Relaxed structures: Ni(001) on ZrO2(001) (tetragonal zirconia structure)

The metal film is strained to fit the substrate, and the learned potential PET-MAD placed it. DFT then relaxed the substrate's upper half and the film's two nearest planes, with the rest of the film rigid.

The substrate's slab alone (32 O and 16 Zr atoms), relaxed in r2SCAN+rVV10:
48
Lattice="7.187 0 0 0 7.187 0 0 0 27.6715" pbc="T T F"
O 1.761 3.592 5.5
O 5.355 3.592 5.5
O 1.761 7.185 5.5
O 5.355 7.185 5.5
Zr 3.556 3.592 6.444
Zr 7.15 3.592 6.444
Zr 3.556 7.185 6.444
Zr 7.15 7.185 6.444
O 3.563 1.795 7.387
O 7.156 1.795 7.387
O 3.563 5.389 7.387
O 7.156 5.389 7.387
O 1.775 3.592 8.101
O 5.369 3.592 8.101
O 1.775 7.186 8.101
O 5.369 7.186 8.101
Zr 1.798 1.796 9.085
Zr 5.391 1.796 9.085
Zr 1.798 5.389 9.085
Zr 5.391 5.389 9.085
O 0 1.797 10.118
O 3.594 1.797 10.118
O 0 5.39 10.118
O 3.594 5.39 10.118
O 1.796 0 10.73
O 5.389 0 10.73
O 1.796 3.593 10.73
O 5.389 3.593 10.73
Zr 3.592 3.588 11.728
Zr 7.186 3.588 11.728
Zr 3.592 7.181 11.728
Zr 7.186 7.181 11.728
O 3.588 1.791 12.699
O 7.182 1.791 12.699
O 3.588 5.385 12.699
O 7.182 5.385 12.699
O 1.786 3.587 13.439
O 5.379 3.587 13.439
O 1.786 7.181 13.439
O 5.379 7.181 13.439
Zr 1.777 1.791 14.374
Zr 5.37 1.791 14.374
Zr 1.777 5.384 14.374
Zr 5.371 5.384 14.374
O 3.576 1.79 15.314
O 7.169 1.79 15.314
O 3.576 5.384 15.314
O 7.169 5.384 15.314

The strained film alone (36 Ni atoms), relaxed in r2SCAN+rVV10:
36
Lattice="7.187 0 0 0 7.187 0 0 0 27.6715" pbc="T T F"
Ni 1.227 1.058 17.448
Ni 3.622 1.058 17.448
Ni 6.018 1.058 17.448
Ni 1.227 3.454 17.448
Ni 3.622 3.454 17.448
Ni 6.018 3.454 17.448
Ni 1.227 5.85 17.448
Ni 3.622 5.85 17.448
Ni 6.018 5.85 17.448
Ni 0.029 2.256 19.171
Ni 2.425 2.256 19.171
Ni 4.82 2.256 19.171
Ni 0.029 4.652 19.171
Ni 2.425 4.652 19.171
Ni 4.82 4.652 19.171
Ni 0.029 7.048 19.171
Ni 2.425 7.048 19.171
Ni 4.82 7.048 19.171
Ni 1.226 1.058 20.977
Ni 3.622 1.058 20.977
Ni 6.018 1.058 20.977
Ni 1.226 3.453 20.977
Ni 3.622 3.453 20.977
Ni 6.018 3.453 20.977
Ni 1.226 5.849 20.977
Ni 3.622 5.849 20.977
Ni 6.018 5.849 20.977
Ni 0.028 2.256 22.71
Ni 2.424 2.256 22.71
Ni 4.82 2.256 22.71
Ni 0.028 4.651 22.71
Ni 2.424 4.651 22.71
Ni 4.82 4.651 22.71
Ni 0.028 7.047 22.71
Ni 2.424 7.047 22.71
Ni 4.82 7.047 22.71
